Relaxed structures from a DFT study of GaEt3 adsorbed on Si(100)-(2×1), with one OH and one H on each dimer, and every OH on the same side of the row

They can include metastable forms and reference structures, such as a clean host or a free molecule. Learned potentials proposed many of the starting structures, and made any amorphous part.

A slab (C6GaH39O4Si56), relaxed in r2SCAN+rVV10 with the first 32 atoms held:
106
Lattice="10.8715 0 0 0 10.8715 0 0 0 32" pbc="T T F"
H 0.806 0.806 5.006
H 6.239 0.804 5
H 1.912 1.912 5.006
H 7.35 1.914 5
H 3.524 3.524 5.006
H 8.957 3.522 5
H 4.63 4.63 5.006
H 10.068 4.632 5
H 0.804 6.239 5
H 6.242 6.242 5.006
H 7.348 7.348 5.006
H 1.914 7.35 5
H 3.522 8.957 5
H 8.959 8.959 5.006
H 4.632 10.068 5
H 10.066 10.066 5.006
Si 0 0 5.928
Si 5.436 0 5.928
Si 2.718 2.718 5.928
Si 8.154 2.718 5.928
Si 0 5.436 5.928
Si 5.436 5.436 5.928
Si 2.718 8.154 5.928
Si 8.154 8.154 5.928
Si 4.077 1.359 7.287
Si 9.513 1.359 7.287
Si 1.359 4.077 7.287
Si 6.795 4.077 7.287
Si 4.077 6.795 7.287
Si 9.513 6.795 7.287
Si 1.359 9.513 7.287
Si 6.795 9.513 7.287
Si 8.13 0.02 8.645
Si 5.452 2.688 8.643
Si 10.851 2.744 8.645
Si 8.187 5.418 8.641
Si 2.693 5.456 8.644
Si 0.014 8.126 8.645
Si 5.415 8.179 8.643
Si 2.742 10.861 8.644
Si 1.365 1.374 9.929
Si 4.06 4.06 9.92
Si 6.813 6.807 9.913
Si 9.5 9.501 9.926
Si 6.791 1.354 10.081
Si 9.523 4.086 10.084
Si 1.348 6.784 10.079
Si 4.082 9.524 10.075
Si 5.476 5.398 11.184
Si 0.024 10.844 11.211
Si 2.703 2.731 11.289
Si 8.146 8.155 11.281
Si 2.713 8.157 11.442
Si 8.163 2.715 11.457
Si 0.005 5.432 11.514
Si 5.439 10.87 11.496
Si 4.169 6.705 12.6
Si 9.593 1.264 12.658
Si 4.008 1.428 12.744
Si 6.741 4.139 12.712
Si 1.3 9.572 12.718
Si 1.408 4.008 12.824
Si 9.448 6.869 12.758
Si 6.849 9.447 12.789
Si 2.224 0.48 13.949
Si 4.954 3.224 13.938
Si 3.28 4.97 13.903
Si 7.646 5.93 13.943
Si 5.891 7.594 13.92
Si 10.375 8.676 13.948
Si 0.464 2.142 13.965
Si 8.672 10.399 13.955
H 2.58 0.086 15.345
H 5.338 2.881 15.338
O 2.996 5.635 15.439
H 7.965 5.555 15.352
O 5.168 7.794 15.422
H 10.764 8.351 15.351
O 8.255 0.024 15.481
O 10.67 2.343 15.475
H 10.644 5.004 15.634
H 3.598 6.367 15.662
H 8.825 0.711 15.848
H 2.648 2.745 16.111
H 0.348 2.787 16.135
H 5.67 8.228 16.118
H 10.815 6.489 16.541
C 0.023 5.401 16.625
H 2.677 8.002 17.07
C 2.509 3.073 17.153
Ga 1.887 4.973 17.165
H 8.861 5.158 17.43
H 4.601 3.556 17.543
H 1.754 2.394 17.571
C 9.895 4.891 17.67
H 9.921 3.802 17.771
H 4.207 1.868 17.856
C 3.821 2.89 17.921
C 2.436 7.709 18.098
H 1.366 7.889 18.226
H 3.876 6.095 18.305
C 2.793 6.248 18.381
H 10.11 5.304 18.66
H 2.962 8.407 18.757
H 3.69 3.127 18.979
H 2.54 5.998 19.417

A slab (C6GaH39O4Si56), relaxed in r2SCAN+rVV10 with the first 32 atoms held:
106
Lattice="10.8715 0 0 0 10.8715 0 0 0 32" pbc="T T F"
H 0.806 0.806 5.006
H 6.239 0.804 5
H 1.912 1.912 5.006
H 7.35 1.914 5
H 3.524 3.524 5.006
H 8.957 3.522 5
H 4.63 4.63 5.006
H 10.068 4.632 5
H 0.804 6.239 5
H 6.242 6.242 5.006
H 7.348 7.348 5.006
H 1.914 7.35 5
H 3.522 8.957 5
H 8.959 8.959 5.006
H 4.632 10.068 5
H 10.066 10.066 5.006
Si 0 0 5.928
Si 5.436 0 5.928
Si 2.718 2.718 5.928
Si 8.154 2.718 5.928
Si 0 5.436 5.928
Si 5.436 5.436 5.928
Si 2.718 8.154 5.928
Si 8.154 8.154 5.928
Si 4.077 1.359 7.287
Si 9.513 1.359 7.287
Si 1.359 4.077 7.287
Si 6.795 4.077 7.287
Si 4.077 6.795 7.287
Si 9.513 6.795 7.287
Si 1.359 9.513 7.287
Si 6.795 9.513 7.287
Si 8.129 0.021 8.645
Si 5.453 2.688 8.643
Si 10.852 2.742 8.645
Si 8.187 5.417 8.641
Si 2.694 5.456 8.644
Si 0.014 8.127 8.644
Si 5.415 8.18 8.642
Si 2.743 10.86 8.645
Si 1.367 1.373 9.93
Si 4.064 4.06 9.92
Si 6.811 6.807 9.911
Si 9.499 9.502 9.925
Si 6.788 1.353 10.083
Si 9.523 4.083 10.082
Si 1.349 6.787 10.078
Si 4.083 9.525 10.077
Si 5.477 5.4 11.186
Si 0.023 10.844 11.211
Si 2.71 2.728 11.288
Si 8.142 8.156 11.277
Si 2.714 8.159 11.445
Si 8.162 2.713 11.457
Si 0.006 5.433 11.506
Si 5.437 10.869 11.504
Si 4.171 6.705 12.605
Si 9.592 1.262 12.659
Si 6.742 4.138 12.711
Si 9.445 6.866 12.747
Si 1.298 9.573 12.72
Si 4.005 1.427 12.756
Si 1.415 4.012 12.811
Si 6.851 9.444 12.793
Si 4.959 3.225 13.943
Si 3.283 4.968 13.905
Si 7.653 5.925 13.947
Si 5.895 7.589 13.926
Si 10.376 8.665 13.943
Si 2.208 0.487 13.956
Si 0.454 2.166 13.958
Si 8.675 10.393 13.958
H 2.562 0.078 15.347
H 5.36 2.897 15.341
H 10.76 8.309 15.34
O 10.644 2.433 15.449
O 2.994 5.63 15.442
H 7.992 5.551 15.354
O 5.171 7.787 15.427
O 8.257 0.015 15.485
H 3.595 6.364 15.66
H 8.819 0.706 15.856
H 0.064 5.484 15.871
H 2.501 2.569 15.991
H 0.266 2.985 16.069
H 5.702 8.144 16.146
C 2.682 2.919 17.017
C 0.218 5.34 16.95
H 3.769 2.88 17.135
H 10.396 4.543 17.241
Ga 2.12 4.819 17.248
H 5.138 5.568 17.38
H 9.698 6.952 17.496
H 0.517 7.445 17.453
C 10.72 6.619 17.708
H 2.344 0.929 17.881
H 0.931 1.97 17.947
C 2.023 1.966 18.018
H 3.122 7 18.109
C 4.727 5.563 18.396
C 3.248 5.954 18.418
H 4.878 4.553 18.783
H 10.798 6.473 18.788
H 2.27 2.246 19.046
H 5.351 6.234 18.996
H 2.866 5.914 19.444

A slab (C6GaH39O4Si56), relaxed in r2SCAN+rVV10 with the first 32 atoms held:
106
Lattice="10.8715 0 0 0 10.8715 0 0 0 32" pbc="T T F"
H 0.806 0.806 5.006
H 6.239 0.804 5
H 1.912 1.912 5.006
H 7.35 1.914 5
H 3.524 3.524 5.006
H 8.957 3.522 5
H 4.63 4.63 5.006
H 10.068 4.632 5
H 0.804 6.239 5
H 6.242 6.242 5.006
H 7.348 7.348 5.006
H 1.914 7.35 5
H 3.522 8.957 5
H 8.959 8.959 5.006
H 4.632 10.068 5
H 10.066 10.066 5.006
Si 0 0 5.928
Si 5.436 0 5.928
Si 2.718 2.718 5.928
Si 8.154 2.718 5.928
Si 0 5.436 5.928
Si 5.436 5.436 5.928
Si 2.718 8.154 5.928
Si 8.154 8.154 5.928
Si 4.077 1.359 7.287
Si 9.513 1.359 7.287
Si 1.359 4.077 7.287
Si 6.795 4.077 7.287
Si 4.077 6.795 7.287
Si 9.513 6.795 7.287
Si 1.359 9.513 7.287
Si 6.795 9.513 7.287
Si 8.131 0.018 8.644
Si 5.45 2.688 8.643
Si 10.852 2.746 8.645
Si 8.188 5.419 8.641
Si 2.691 5.457 8.643
Si 0.014 8.125 8.645
Si 5.416 8.179 8.643
Si 2.741 10.862 8.645
Si 1.366 1.377 9.93
Si 4.055 4.059 9.918
Si 6.816 6.809 9.913
Si 9.5 9.499 9.927
Si 6.791 1.352 10.076
Si 9.529 4.092 10.085
Si 1.346 6.782 10.083
Si 4.079 9.521 10.072
Si 5.472 5.399 11.175
Si 0.025 10.845 11.208
Si 2.7 2.735 11.296
Si 8.151 8.152 11.286
Si 8.166 2.717 11.444
Si 2.71 8.156 11.445
Si 0.009 5.434 11.527
Si 5.436 10.866 11.489
Si 9.594 1.272 12.647
Si 4.171 6.704 12.598
Si 4.008 1.421 12.738
Si 6.741 4.135 12.691
Si 1.295 9.572 12.72
Si 1.413 4.012 12.845
Si 9.451 6.87 12.776
Si 6.846 9.449 12.783
Si 2.225 0.478 13.948
Si 4.969 3.208 13.925
Si 3.31 4.96 13.907
Si 7.639 5.917 13.933
Si 5.898 7.591 13.911
Si 8.661 10.417 13.943
Si 0.462 2.136 13.968
Si 10.359 8.701 13.952
H 2.58 0.086 15.345
H 5.355 2.871 15.326
H 7.923 5.507 15.338
O 5.186 7.788 15.42
H 10.732 8.427 15.37
O 8.246 0.048 15.468
O 10.659 2.302 15.48
O 3.097 5.603 15.462
H 0.378 6.351 15.523
H 10.462 4.796 15.663
H 3.687 6.351 15.666
H 8.828 0.727 15.832
H 0.338 2.728 16.15
H 5.697 8.218 16.113
H 2.571 2.758 16.156
C 0.08 5.582 16.245
H 9.146 6.714 16.786
H 3.03 7.978 16.974
Ga 1.802 5.037 17.083
C 2.433 3.144 17.178
C 9.972 6.174 17.261
H 4.517 3.688 17.518
H 1.693 2.48 17.645
H 1.431 8.102 17.674
H 4.163 2.011 17.924
C 3.756 3.027 17.941
H 9.525 5.393 17.882
H 10.462 6.877 17.938
C 2.46 7.805 17.892
C 2.546 6.351 18.367
H 3.585 6.087 18.591
H 2.847 8.51 18.636
H 3.631 3.315 18.986
H 2.01 6.243 19.316

A slab (C6GaH39O4Si56), relaxed in r2SCAN+rVV10 with the first 32 atoms held:
106
Lattice="10.8715 0 0 0 10.8715 0 0 0 32" pbc="T T F"
H 0.806 0.806 5.006
H 6.239 0.804 5
H 1.912 1.912 5.006
H 7.35 1.914 5
H 3.524 3.524 5.006
H 8.957 3.522 5
H 4.63 4.63 5.006
H 10.068 4.632 5
H 0.804 6.239 5
H 6.242 6.242 5.006
H 7.348 7.348 5.006
H 1.914 7.35 5
H 3.522 8.957 5
H 8.959 8.959 5.006
H 4.632 10.068 5
H 10.066 10.066 5.006
Si 0 0 5.928
Si 5.436 0 5.928
Si 2.718 2.718 5.928
Si 8.154 2.718 5.928
Si 0 5.436 5.928
Si 5.436 5.436 5.928
Si 2.718 8.154 5.928
Si 8.154 8.154 5.928
Si 4.077 1.359 7.287
Si 9.513 1.359 7.287
Si 1.359 4.077 7.287
Si 6.795 4.077 7.287
Si 4.077 6.795 7.287
Si 9.513 6.795 7.287
Si 1.359 9.513 7.287
Si 6.795 9.513 7.287
Si 8.133 0.026 8.646
Si 5.47 2.7 8.641
Si 10.846 2.739 8.644
Si 8.168 5.407 8.643
Si 2.697 5.461 8.643
Si 0.025 8.145 8.646
Si 5.412 8.175 8.644
Si 2.732 10.842 8.643
Si 1.341 1.341 9.92
Si 4.096 4.089 9.912
Si 6.783 6.783 9.922
Si 9.521 9.531 9.933
Si 6.807 1.368 10.085
Si 9.5 4.067 10.08
Si 1.365 6.806 10.075
Si 4.07 9.507 10.079
Si 2.761 2.676 11.18
Si 8.18 8.123 11.207
Si 10.854 0.021 11.298
Si 5.427 5.442 11.278
Si 10.866 5.439 11.443
Si 8.16 2.715 11.517
Si 2.72 8.152 11.498
Si 5.441 10.869 11.453
Si 1.453 3.983 12.591
Si 6.872 9.414 12.644
Si 4.021 1.418 12.714
Si 9.45 6.851 12.723
Si 1.287 9.582 12.746
Si 9.563 1.3 12.842
Si 6.726 4.153 12.752
Si 4.135 6.732 12.791
Si 2.236 0.5 13.943
Si 0.577 2.258 13.921
Si 4.929 3.209 13.943
Si 3.173 4.877 13.911
Si 10.368 8.64 13.948
Si 7.656 5.951 13.953
Si 5.959 7.683 13.956
Si 8.603 10.296 13.957
H 2.618 0.156 15.343
H 5.266 2.829 15.346
H 10.721 8.258 15.349
O 2.427 5.09 15.401
H 8.043 5.607 15.353
O 0.375 2.959 15.454
O 5.558 8.202 15.478
O 7.918 10.477 15.463
H 0.955 3.737 15.568
H 8.292 2.848 15.728
H 6.13 8.902 15.818
H 10.546 0.179 16.147
H 2.97 5.334 16.157
H 8.528 10.734 16.169
H 2.94 2.579 16.564
C 8.003 2.93 16.783
H 7.131 3.592 16.817
H 7.657 1.94 17.094
C 10.577 0.379 17.229
H 9.414 4.459 17.377
H 1.731 10.483 17.441
Ga 10.808 2.346 17.497
H 9.584 0.13 17.632
C 9.157 3.429 17.65
C 2.923 2.518 17.657
H 0.496 9.276 17.775
H 3.054 1.464 17.91
C 0.744 10.336 17.881
H 3.814 3.046 18.017
H 1.584 4.167 18.105
C 1.626 3.079 18.242
H 8.844 3.472 18.699
H 0.837 10.542 18.951
H 1.616 2.932 19.328

A slab (C6GaH39O4Si56), relaxed in r2SCAN+rVV10 with the first 32 atoms held:
106
Lattice="10.8715 0 0 0 10.8715 0 0 0 32" pbc="T T F"
H 0.806 0.806 5.006
H 6.239 0.804 5
H 1.912 1.912 5.006
H 7.35 1.914 5
H 3.524 3.524 5.006
H 8.957 3.522 5
H 4.63 4.63 5.006
H 10.068 4.632 5
H 0.804 6.239 5
H 6.242 6.242 5.006
H 7.348 7.348 5.006
H 1.914 7.35 5
H 3.522 8.957 5
H 8.959 8.959 5.006
H 4.632 10.068 5
H 10.066 10.066 5.006
Si 0 0 5.928
Si 5.436 0 5.928
Si 2.718 2.718 5.928
Si 8.154 2.718 5.928
Si 0 5.436 5.928
Si 5.436 5.436 5.928
Si 2.718 8.154 5.928
Si 8.154 8.154 5.928
Si 4.077 1.359 7.287
Si 9.513 1.359 7.287
Si 1.359 4.077 7.287
Si 6.795 4.077 7.287
Si 4.077 6.795 7.287
Si 9.513 6.795 7.287
Si 1.359 9.513 7.287
Si 6.795 9.513 7.287
Si 8.133 0.024 8.644
Si 5.462 2.703 8.644
Si 10.846 2.74 8.643
Si 8.17 5.41 8.644
Si 2.697 5.46 8.644
Si 0.028 8.137 8.643
Si 5.413 8.174 8.645
Si 2.735 10.845 8.644
Si 1.347 1.351 9.92
Si 4.084 4.087 9.923
Si 6.785 6.784 9.926
Si 9.523 9.522 9.922
Si 6.802 1.366 10.078
Si 9.506 4.073 10.081
Si 1.366 6.801 10.08
Si 4.072 9.506 10.079
Si 2.738 2.693 11.21
Si 8.181 8.127 11.214
Si 10.866 0.006 11.27
Si 5.425 5.443 11.277
Si 8.162 2.711 11.497
Si 0.005 5.433 11.46
Si 2.723 8.149 11.497
Si 5.442 10.869 11.454
Si 4.012 1.412 12.71
Si 1.441 3.988 12.661
Si 6.719 4.133 12.741
Si 9.464 6.858 12.726
Si 6.889 9.434 12.654
Si 1.29 9.582 12.737
Si 9.583 1.296 12.786
Si 4.137 6.732 12.793
Si 2.225 0.502 13.942
Si 4.916 3.203 13.936
Si 3.182 4.891 13.949
Si 7.637 5.958 13.903
Si 5.955 7.708 13.949
Si 0.539 2.24 13.956
Si 10.37 8.655 13.95
Si 8.63 10.341 13.954
H 2.61 0.144 15.34
H 5.252 2.806 15.334
H 8.022 5.599 15.32
H 10.741 8.278 15.346
O 0.153 2.737 15.49
O 2.543 5.144 15.467
O 5.58 8.231 15.479
O 8.04 10.613 15.484
H 7.599 2.623 15.727
H 0.68 3.468 15.835
H 6.133 8.953 15.802
H 8.209 0.607 15.883
H 3.143 5.486 16.14
H 5.428 5.546 16.096
H 10.498 5.429 16.305
H 8.956 2.235 16.789
C 7.965 2.699 16.761
Ga 8.245 4.628 17.168
C 5.361 5.433 17.184
C 10.066 5.391 17.312
H 5 4.422 17.381
H 9.502 7.494 17.398
H 6.845 0.966 17.548
H 4.6 6.143 17.533
C 6.991 2.034 17.741
H 6.004 2.498 17.701
H 6.976 6.753 17.741
C 6.713 5.697 17.845
H 10.687 4.683 17.875
C 10.111 6.777 17.953
H 0.255 7.183 17.992
H 7.344 2.122 18.771
H 6.638 5.514 18.924
H 9.727 6.76 18.976

A slab (C6GaH39O4Si56), relaxed in r2SCAN+rVV10 with the first 32 atoms held:
106
Lattice="10.8715 0 0 0 10.8715 0 0 0 32" pbc="T T F"
H 0.806 0.806 5.006
H 6.239 0.804 5
H 1.912 1.912 5.006
H 7.35 1.914 5
H 3.524 3.524 5.006
H 8.957 3.522 5
H 4.63 4.63 5.006
H 10.068 4.632 5
H 0.804 6.239 5
H 6.242 6.242 5.006
H 7.348 7.348 5.006
H 1.914 7.35 5
H 3.522 8.957 5
H 8.959 8.959 5.006
H 4.632 10.068 5
H 10.066 10.066 5.006
Si 0 0 5.928
Si 5.436 0 5.928
Si 2.718 2.718 5.928
Si 8.154 2.718 5.928
Si 0 5.436 5.928
Si 5.436 5.436 5.928
Si 2.718 8.154 5.928
Si 8.154 8.154 5.928
Si 4.077 1.359 7.287
Si 9.513 1.359 7.287
Si 1.359 4.077 7.287
Si 6.795 4.077 7.287
Si 4.077 6.795 7.287
Si 9.513 6.795 7.287
Si 1.359 9.513 7.287
Si 6.795 9.513 7.287
Si 8.13 0.024 8.641
Si 5.45 2.708 8.647
Si 10.847 2.742 8.643
Si 8.175 5.412 8.645
Si 2.696 5.457 8.645
Si 0.03 8.126 8.64
Si 5.415 8.176 8.644
Si 2.739 10.847 8.643
Si 1.358 1.36 9.916
Si 4.069 4.085 9.941
Si 6.788 6.788 9.924
Si 9.52 9.51 9.905
Si 6.794 1.371 10.071
Si 9.512 4.077 10.083
Si 1.362 6.787 10.085
Si 4.076 9.51 10.08
Si 2.711 2.708 11.249
Si 8.18 8.134 11.217
Si 0.003 10.866 11.227
Si 5.428 5.448 11.268
Si 5.437 0.013 11.46
Si 8.153 2.717 11.481
Si 0.013 5.417 11.488
Si 2.729 8.139 11.482
Si 9.594 1.288 12.715
Si 4.009 1.427 12.73
Si 6.717 4.144 12.736
Si 9.456 6.854 12.726
Si 6.885 9.447 12.661
Si 1.299 9.579 12.701
Si 1.427 3.981 12.752
Si 4.143 6.73 12.782
Si 2.225 0.479 13.934
Si 7.628 5.964 13.917
Si 5.956 7.712 13.938
Si 10.379 8.665 13.912
Si 8.65 10.361 13.916
Si 0.507 2.17 13.993
Si 4.92 3.226 13.956
Si 3.198 4.926 13.99
H 2.596 0.089 15.328
H 5.306 2.833 15.346
H 7.937 5.618 15.343
H 10.775 8.309 15.308
O 5.604 8.243 15.476
O 8.09 10.706 15.452
O 0.118 2.387 15.569
H 1.808 6.08 15.637
C 2.595 5.321 15.752
H 6.154 8.975 15.781
H 10.58 3.24 15.894
H 8.642 0.432 15.968
H 2.101 4.4 16.09
H 9.496 5.147 16.125
H 4.14 6.704 16.419
O 10.081 4.561 16.618
C 3.664 5.778 16.74
H 4.446 5.022 16.848
H 9.071 7.402 16.767
H 0.635 7.78 17.438
H 3.245 5.954 17.737
C 9.364 7.685 17.781
Ga 0.237 5.341 17.915
H 9.238 8.769 17.851
H 0.181 2.221 18.078
C 10.801 7.266 18.1
H 2.141 3.767 18.412
H 8.645 7.226 18.463
C 1.19 3.958 18.918
C 0.393 2.658 19.054
H 0.204 7.562 19.116
H 0.948 1.917 19.636
H 10.309 2.817 19.559
H 1.448 4.367 19.899

The free adsorbate (C6GaH15), relaxed in r2SCAN+rVV10:
22
C6GaH15
Ga 0.09 -0.177 -0.372
C 0.469 2.607 0.569
C 1.079 1.207 0.627
H 1.039 3.334 1.155
H 0.424 2.982 -0.456
H -0.555 2.615 0.951
H 1.157 0.863 1.666
H 2.112 1.218 0.262
C -2.752 0.105 -0.018
C -1.686 0.254 -1.115
H -2.555 0.764 0.831
H -3.753 0.348 -0.385
H -2.794 -0.916 0.37
H -1.922 -0.404 -1.955
H -1.694 1.278 -1.499
C 2.122 -2.245 0.255
C 0.821 -2.002 -0.51
H 2.918 -1.579 -0.086
H 1.998 -2.064 1.325
H 2.486 -3.27 0.141
H 0.042 -2.698 -0.18
H 0.955 -2.219 -1.576
